Relaxed structures: bilayer LaBr2

The layers stand free in vacuum.

One layer alone (2 Br and 1 La atoms), relaxed in r2SCAN+rVV10:
3
Lattice="4.093 0 0 -2.0465 3.5447 0 0 0 25.92" pbc="T T F"
Br 2.047 1.182 14.508
La 0 0 16.44
Br 2.047 1.182 18.372
